Relaxed structures from a DFT study of these cases:
- HfCl4 adsorbed on a full inhibitor layer of hexafluoroacetylacetone (enol) (bound by Hhfac → C5HO2F6* + ½ H2; 2.0 per nm²) on bare W(110)
- the reaction HfCl4 → HfCl3* + Cl* at a full inhibitor layer of hexafluoroacetylacetone (enol) (bound by Hhfac → C5HO2F6* + ½ H2; 2.0 per nm²) on bare W(110)
- HfCl4 adsorbed on a full inhibitor layer of hexafluoroacetylacetone (enol) (bound by Hhfac → C5HO2F6* + ½ H2; 2.0 per nm²), less one molecule per cell, on bare W(110)
- the reaction HfCl4 → HfCl3* + Cl* at a full inhibitor layer of hexafluoroacetylacetone (enol) (bound by Hhfac → C5HO2F6* + ½ H2; 2.0 per nm²), less one molecule per cell, on bare W(110)

They can include metastable forms and reference structures, such as a clean host or a free molecule. Learned potentials proposed many of the starting structures, and made any amorphous part.

A slab (C15F18H3O6W84), relaxed in r2SCAN+rVV10 with the first 42 atoms held:
126
Lattice="12.9382 0 0 -5.9863 11.47 0 0 0 25" pbc="T T F"
W 3.862 0.273 6
W 11.586 0.819 6
W 6.373 1.365 6
W 1.159 1.912 6
W 8.883 2.458 6
W 3.669 3.004 6
W -1.545 3.55 6
W 6.179 4.096 6
W 0.965 4.643 6
W 8.69 5.189 6
W 3.476 5.735 6
W -1.738 6.281 6
W 5.986 6.827 6
W 0.772 7.374 6
W 8.497 7.92 6
W 3.283 8.466 6
W -1.931 9.012 6
W 5.793 9.558 6
W 0.579 10.104 6
W -4.635 10.651 6
W 3.09 11.197 6
W 0 0 8.235
W 7.724 0.546 8.235
W 2.51 1.092 8.235
W 10.235 1.639 8.235
W 5.021 2.185 8.235
W -0.193 2.731 8.235
W 7.531 3.277 8.235
W 2.317 3.823 8.235
W 10.042 4.37 8.235
W 4.828 4.916 8.235
W -0.386 5.462 8.235
W 7.338 6.008 8.235
W 2.124 6.554 8.235
W -3.09 7.101 8.235
W 4.635 7.647 8.235
W -0.579 8.193 8.235
W 7.145 8.739 8.235
W 1.931 9.285 8.235
W -3.283 9.832 8.235
W 4.441 10.378 8.235
W -0.772 10.924 8.235
W 11.589 0.822 10.436
W 6.176 4.104 10.443
W 8.668 5.194 10.445
W 0.754 7.38 10.448
W 5.77 9.57 10.434
W 0.571 10.111 10.439
W 3.856 0.27 10.476
W 6.384 1.388 10.476
W 1.163 1.905 10.497
W 8.892 2.462 10.523
W 3.666 3.005 10.482
W -1.546 3.533 10.512
W 0.967 4.627 10.493
W 3.472 5.733 10.511
W -1.735 6.256 10.459
W 5.99 6.815 10.453
W 8.521 7.931 10.477
W 3.272 8.441 10.509
W -1.926 9.007 10.458
W -4.62 10.646 10.51
W 3.073 11.191 10.494
W 5 2.157 12.613
W 4.835 4.876 12.65
W 7.334 5.993 12.592
W -0.583 8.2 12.551
W 7.107 8.704 12.61
W 4.498 10.374 12.595
W -0.71 10.913 12.591
W 7.74 0.503 12.651
W 2.572 1.082 12.684
W 10.299 1.508 12.738
W -0.2 2.753 12.68
W 7.496 3.321 12.732
W 2.264 3.771 12.706
W 10 4.483 12.667
W -0.389 5.507 12.684
W 2.008 6.527 12.698
W -3.116 7.097 12.668
W 4.747 7.62 12.699
W 6.926 11.422 12.683
W 1.896 9.272 12.773
W -3.128 9.837 12.753
O 8.771 1.373 14.223
O 4.301 6.291 14.235
O 4.247 9.043 14.196
O 11.246 2.599 14.268
O -3.618 8.48 14.311
O -3.664 11.255 14.294
C 10.532 3.759 14.647
C 7.945 8.569 14.624
C 8.164 2.571 14.684
C 9.078 3.714 14.73
C 2.952 6.358 14.657
C 2.307 7.675 14.724
C 2.916 9.02 14.705
C 7.3 9.877 14.674
C -5.042 11.222 14.653
F 2.491 4.063 15.134
F -0.514 5.143 15.056
F 7.442 6.262 15.059
H 6.349 9.844 15.197
H 8.681 4.546 15.298
H 1.397 7.645 15.317
C 7.519 7.548 15.638
C -1.66 4.573 15.653
C 2.705 5.327 15.72
F 6.456 1.346 15.776
F 1.117 1.829 15.783
C 0.707 0.553 15.909
C 7.359 2.326 15.934
C 2.876 9.749 16.024
F 3.547 10.905 15.979
F -2.363 5.599 16.121
F 6.312 7.772 16.139
F 12.34 0.57 16.22
F 6.701 3.445 16.287
F 1.613 9.997 16.399
F 3.753 5.151 16.519
F 1.636 5.569 16.463
F 8.386 7.408 16.637
F -1.184 3.87 16.673
F 1.369 0.036 16.961
F 8.141 1.975 16.972
F 3.446 9.007 17.003

A slab (C10Cl4F12H2HfO4W84), relaxed in r2SCAN+rVV10 with the first 42 atoms held:
117
Lattice="12.9382 0 0 -5.9863 11.47 0 0 0 25" pbc="T T F"
W 3.862 0.273 6
W 11.586 0.819 6
W 6.373 1.365 6
W 1.159 1.912 6
W 8.883 2.458 6
W 3.669 3.004 6
W -1.545 3.55 6
W 6.179 4.096 6
W 0.965 4.643 6
W 8.69 5.189 6
W 3.476 5.735 6
W -1.738 6.281 6
W 5.986 6.827 6
W 0.772 7.374 6
W 8.497 7.92 6
W 3.283 8.466 6
W -1.931 9.012 6
W 5.793 9.558 6
W 0.579 10.104 6
W -4.635 10.651 6
W 3.09 11.197 6
W 0 0 8.235
W 7.724 0.546 8.235
W 2.51 1.092 8.235
W 10.235 1.639 8.235
W 5.021 2.185 8.235
W -0.193 2.731 8.235
W 7.531 3.277 8.235
W 2.317 3.823 8.235
W 10.042 4.37 8.235
W 4.828 4.916 8.235
W -0.386 5.462 8.235
W 7.338 6.008 8.235
W 2.124 6.554 8.235
W -3.09 7.101 8.235
W 4.635 7.647 8.235
W -0.579 8.193 8.235
W 7.145 8.739 8.235
W 1.931 9.285 8.235
W -3.283 9.832 8.235
W 4.441 10.378 8.235
W -0.772 10.924 8.235
W 11.571 0.82 10.439
W 0.758 7.386 10.435
W 0.58 10.109 10.448
W 3.849 0.285 10.481
W 6.365 1.353 10.481
W 1.146 1.906 10.493
W 8.877 2.453 10.466
W 3.663 3.004 10.481
W -1.544 3.55 10.466
W 6.179 4.073 10.486
W 0.972 4.638 10.475
W 8.694 5.185 10.477
W 3.483 5.728 10.505
W -1.732 6.277 10.46
W 5.999 6.798 10.464
W 8.513 7.918 10.489
W 3.278 8.443 10.515
W -1.928 9.007 10.466
W 5.768 9.56 10.456
W -4.635 10.637 10.506
W 3.078 11.178 10.472
W 10.26 1.632 12.584
W -0.209 2.747 12.622
W 7.581 3.273 12.616
W 10.054 4.378 12.622
W -0.424 5.47 12.625
W -0.586 8.18 12.589
W 7.087 8.665 12.625
W 4.482 10.394 12.612
W 7.752 0.525 12.662
W 2.533 1.088 12.668
W 4.964 2.151 12.731
W 2.264 3.789 12.677
W 4.812 4.905 12.665
W 7.351 5.94 12.659
W 2.003 6.536 12.663
W -3.108 7.076 12.685
W 4.74 7.604 12.727
W 1.927 9.266 12.742
W -3.217 9.843 12.688
W -0.728 10.929 12.659
W 6.896 11.427 12.715
O 4.257 9.042 14.218
O 4.25 6.284 14.301
O -3.679 8.467 14.26
O -3.699 11.234 14.264
C 2.881 6.38 14.646
C 7.901 8.546 14.638
C 2.273 7.711 14.724
C 2.919 9.032 14.704
C 7.27 9.857 14.703
C -5.066 11.198 14.669
Cl -0.834 9.494 14.809
Cl 8.249 1.686 14.968
F 2.484 4.07 15.072
F 7.542 6.228 15.11
Hf 6.103 0.478 15.225
Cl 5.097 2.692 15.204
H 6.324 9.829 15.235
H 1.348 7.706 15.292
C 2.476 5.351 15.652
C 7.533 7.516 15.664
F 1.201 1.786 15.809
C 0.731 0.533 15.929
C 2.906 9.8 16
F 3.793 10.783 16.03
F 1.241 5.529 16.112
F 6.311 7.69 16.155
F 1.648 10.406 16.234
F 12.365 0.61 16.252
F 3.309 5.252 16.686
F 8.398 7.452 16.674
F -4.615 11.447 16.976
F 3.093 9.039 17.078
Cl 5.016 0.116 17.292

A slab (C10Cl4F12H2HfO4W84), relaxed in r2SCAN+rVV10 with the first 42 atoms held:
117
Lattice="12.9382 0 0 -5.9863 11.47 0 0 0 25" pbc="T T F"
W 3.862 0.273 6
W 11.586 0.819 6
W 6.373 1.365 6
W 1.159 1.912 6
W 8.883 2.458 6
W 3.669 3.004 6
W -1.545 3.55 6
W 6.179 4.096 6
W 0.965 4.643 6
W 8.69 5.189 6
W 3.476 5.735 6
W -1.738 6.281 6
W 5.986 6.827 6
W 0.772 7.374 6
W 8.497 7.92 6
W 3.283 8.466 6
W -1.931 9.012 6
W 5.793 9.558 6
W 0.579 10.104 6
W -4.635 10.651 6
W 3.09 11.197 6
W 0 0 8.235
W 7.724 0.546 8.235
W 2.51 1.092 8.235
W 10.235 1.639 8.235
W 5.021 2.185 8.235
W -0.193 2.731 8.235
W 7.531 3.277 8.235
W 2.317 3.823 8.235
W 10.042 4.37 8.235
W 4.828 4.916 8.235
W -0.386 5.462 8.235
W 7.338 6.008 8.235
W 2.124 6.554 8.235
W -3.09 7.101 8.235
W 4.635 7.647 8.235
W -0.579 8.193 8.235
W 7.145 8.739 8.235
W 1.931 9.285 8.235
W -3.283 9.832 8.235
W 4.441 10.378 8.235
W -0.772 10.924 8.235
W 11.582 0.816 10.449
W 0.759 7.378 10.437
W 5.766 9.567 10.442
W 0.575 10.11 10.437
W 3.85 0.27 10.474
W 6.371 1.37 10.456
W 1.154 1.898 10.512
W 8.877 2.461 10.469
W 3.661 3.008 10.474
W -1.536 3.543 10.478
W 6.173 4.096 10.462
W 0.979 4.625 10.475
W 8.688 5.195 10.478
W 3.478 5.735 10.516
W -1.738 6.262 10.452
W 5.996 6.811 10.461
W 8.512 7.929 10.49
W 3.273 8.448 10.519
W -1.933 8.998 10.454
W -4.634 10.638 10.527
W 3.078 11.19 10.501
W -0.563 8.21 12.546
W 10.281 1.581 12.647
W 5 2.141 12.607
W -0.196 2.755 12.648
W -0.425 5.495 12.648
W 7.331 5.978 12.645
W 7.096 8.68 12.623
W 4.49 10.368 12.632
W -0.704 10.887 12.567
W 7.753 0.58 12.676
W 2.588 1.094 12.666
W 7.498 3.318 12.657
W 2.269 3.773 12.708
W 9.943 4.332 12.652
W 4.794 4.907 12.655
W 1.974 6.529 12.693
W -3.061 7.114 12.71
W 4.728 7.641 12.723
W 6.922 11.386 12.738
W 1.88 9.282 12.768
W -3.129 9.794 12.751
O -3.674 11.205 14.208
O 4.245 6.299 14.27
O -3.594 8.477 14.338
O 4.24 9.065 14.26
Cl -2.06 5.596 14.589
C 7.965 8.515 14.627
C 2.886 6.383 14.652
C 2.263 7.712 14.723
C 2.887 9.051 14.703
C 7.308 9.815 14.681
C -5.021 11.159 14.708
Cl 6.703 2.01 14.834
Cl 11.464 2.099 14.946
Hf 9.077 2.755 14.955
F 7.538 6.196 15.049
F 2.602 4.067 15.111
H 6.366 9.779 15.221
H 1.341 7.693 15.297
C 7.57 7.479 15.64
C 2.53 5.353 15.677
F 3.31 11.066 15.901
C 2.762 9.827 15.988
C 1.005 0.314 16.083
F 1.337 1.616 16.051
F 1.288 5.482 16.134
F 6.355 7.666 16.136
F 1.477 9.977 16.34
F 8.438 7.365 16.638
F 12.769 0.192 16.723
F 3.367 5.311 16.71
F -4.054 11.169 16.848
Cl 8.929 3.906 17.003
F 3.395 9.213 17.006

A slab (C10Cl4F12H2HfO4W84), relaxed in r2SCAN+rVV10 with the first 42 atoms held:
117
Lattice="12.9382 0 0 -5.9863 11.47 0 0 0 25" pbc="T T F"
W 3.862 0.273 6
W 11.586 0.819 6
W 6.373 1.365 6
W 1.159 1.912 6
W 8.883 2.458 6
W 3.669 3.004 6
W -1.545 3.55 6
W 6.179 4.096 6
W 0.965 4.643 6
W 8.69 5.189 6
W 3.476 5.735 6
W -1.738 6.281 6
W 5.986 6.827 6
W 0.772 7.374 6
W 8.497 7.92 6
W 3.283 8.466 6
W -1.931 9.012 6
W 5.793 9.558 6
W 0.579 10.104 6
W -4.635 10.651 6
W 3.09 11.197 6
W 0 0 8.235
W 7.724 0.546 8.235
W 2.51 1.092 8.235
W 10.235 1.639 8.235
W 5.021 2.185 8.235
W -0.193 2.731 8.235
W 7.531 3.277 8.235
W 2.317 3.823 8.235
W 10.042 4.37 8.235
W 4.828 4.916 8.235
W -0.386 5.462 8.235
W 7.338 6.008 8.235
W 2.124 6.554 8.235
W -3.09 7.101 8.235
W 4.635 7.647 8.235
W -0.579 8.193 8.235
W 7.145 8.739 8.235
W 1.931 9.285 8.235
W -3.283 9.832 8.235
W 4.441 10.378 8.235
W -0.772 10.924 8.235
W 11.574 0.824 10.436
W -1.741 6.263 10.449
W 0.754 7.389 10.436
W 5.766 9.57 10.449
W 3.855 0.283 10.496
W 6.375 1.357 10.489
W 1.153 1.899 10.493
W 8.878 2.442 10.47
W 3.662 3.015 10.48
W -1.548 3.545 10.468
W 6.187 4.087 10.473
W 0.967 4.63 10.472
W 8.7 5.186 10.472
W 3.473 5.737 10.502
W 5.998 6.81 10.452
W 8.515 7.922 10.49
W 3.273 8.447 10.515
W -1.929 9.006 10.462
W 0.59 10.115 10.458
W -4.629 10.637 10.514
W 3.072 11.176 10.496
W -0.572 8.157 12.541
W 10.248 1.645 12.597
W -0.202 2.736 12.625
W 7.547 3.323 12.625
W 10.019 4.372 12.627
W 4.823 4.953 12.649
W -0.435 5.449 12.624
W 7.363 6 12.64
W 7.076 8.69 12.623
W 4.472 10.431 12.598
W 7.741 0.552 12.726
W 2.566 1.089 12.702
W 4.949 2.157 12.677
W 2.265 3.768 12.684
W 1.975 6.504 12.665
W -3.093 7.079 12.685
W 4.728 7.617 12.718
W -3.185 9.825 12.718
W -0.704 10.858 12.656
W 6.898 11.436 12.721
W 1.913 9.238 12.804
O 4.084 9.028 14.107
O 4.254 6.31 14.293
O -3.65 8.468 14.289
O -3.719 11.227 14.277
C 2.881 6.318 14.628
C 7.919 8.539 14.632
Cl 5.887 3.528 14.673
C 2.201 7.619 14.7
C 7.265 9.841 14.701
C -5.088 11.191 14.677
C 2.816 8.961 14.784
F 7.514 6.21 15.044
F 2.637 3.993 15.063
Hf 5.548 0.994 15.185
H 6.32 9.801 15.235
Cl -0.892 10.11 15.209
Cl 7.95 0.973 15.288
H 1.285 7.57 15.282
C 2.554 5.274 15.647
C 7.532 7.497 15.637
F 1.102 1.793 15.811
C 0.68 0.524 15.934
F 1.317 5.373 16.12
F 6.315 7.671 16.132
F 12.31 0.554 16.246
C 3.035 9.439 16.199
F 3.845 10.505 16.264
F 8.398 7.38 16.638
F 3.405 5.23 16.666
F 1.881 9.726 16.817
F 3.637 8.469 16.93
Cl 4.227 1.641 16.999
F -4.656 11.461 16.986

A slab (C10Cl4F12H2HfO4W84), relaxed in r2SCAN+rVV10 with the first 42 atoms held:
117
Lattice="12.9382 0 0 -5.9863 11.47 0 0 0 25" pbc="T T F"
W 3.862 0.273 6
W 11.586 0.819 6
W 6.373 1.365 6
W 1.159 1.912 6
W 8.883 2.458 6
W 3.669 3.004 6
W -1.545 3.55 6
W 6.179 4.096 6
W 0.965 4.643 6
W 8.69 5.189 6
W 3.476 5.735 6
W -1.738 6.281 6
W 5.986 6.827 6
W 0.772 7.374 6
W 8.497 7.92 6
W 3.283 8.466 6
W -1.931 9.012 6
W 5.793 9.558 6
W 0.579 10.104 6
W -4.635 10.651 6
W 3.09 11.197 6
W 0 0 8.235
W 7.724 0.546 8.235
W 2.51 1.092 8.235
W 10.235 1.639 8.235
W 5.021 2.185 8.235
W -0.193 2.731 8.235
W 7.531 3.277 8.235
W 2.317 3.823 8.235
W 10.042 4.37 8.235
W 4.828 4.916 8.235
W -0.386 5.462 8.235
W 7.338 6.008 8.235
W 2.124 6.554 8.235
W -3.09 7.101 8.235
W 4.635 7.647 8.235
W -0.579 8.193 8.235
W 7.145 8.739 8.235
W 1.931 9.285 8.235
W -3.283 9.832 8.235
W 4.441 10.378 8.235
W -0.772 10.924 8.235
W 11.574 0.819 10.446
W 8.87 2.471 10.438
W -1.741 6.264 10.445
W 0.76 7.384 10.433
W 0.58 10.101 10.434
W 3.101 11.17 10.445
W 3.859 0.283 10.498
W 6.362 1.375 10.459
W 1.144 1.898 10.495
W 3.664 3.007 10.484
W -1.55 3.547 10.462
W 6.175 4.08 10.491
W 0.973 4.632 10.471
W 8.684 5.185 10.489
W 3.483 5.733 10.506
W 5.999 6.809 10.476
W 8.512 7.922 10.502
W 3.285 8.451 10.518
W -1.928 9.007 10.458
W 5.78 9.57 10.476
W -4.628 10.64 10.53
W 7.742 0.544 12.531
W -0.564 8.172 12.53
W 10.235 1.668 12.59
W -0.185 2.786 12.607
W 10.051 4.365 12.615
W -0.428 5.466 12.616
W 4.427 10.39 12.627
W 2.53 1.07 12.678
W 4.987 2.192 12.719
W 7.573 3.237 12.743
W 2.272 3.783 12.668
W 4.812 4.925 12.672
W 7.345 5.951 12.656
W 1.994 6.533 12.665
W -3.079 7.068 12.687
W 7.09 8.684 12.665
W -3.148 9.803 12.698
W -0.694 10.874 12.684
W 4.736 7.636 12.763
W 1.899 9.257 12.75
W 6.916 11.45 12.808
O 4.107 9.037 14.235
O 4.23 6.294 14.317
O -3.556 8.433 14.295
O -3.534 11.2 14.262
Cl 10.98 0.457 14.588
C 8.017 8.515 14.642
C 2.856 6.349 14.655
C 2.185 7.653 14.72
C 7.412 9.837 14.716
C -4.884 11.169 14.706
C 2.788 9.004 14.764
Hf 6.773 0.993 14.964
F 2.462 4.036 15.066
F 7.612 6.213 15.134
Cl 4.721 2.299 15.204
H 1.245 7.596 15.256
H 6.486 9.826 15.283
Cl -0.696 10.492 15.256
Cl 7.925 3.144 15.354
C 2.474 5.308 15.656
C 7.623 7.5 15.673
F 1.294 1.75 15.899
F 2.302 11.194 15.939
C 1.087 0.428 16.038
F 1.249 5.48 16.149
C 2.707 9.708 16.068
F 6.396 7.702 16.154
F -0.066 0.269 16.71
F 3.33 5.199 16.672
F 8.475 7.433 16.697
F 3.844 9.835 16.716
F -3.919 11.433 16.838
F 1.77 9.271 16.879
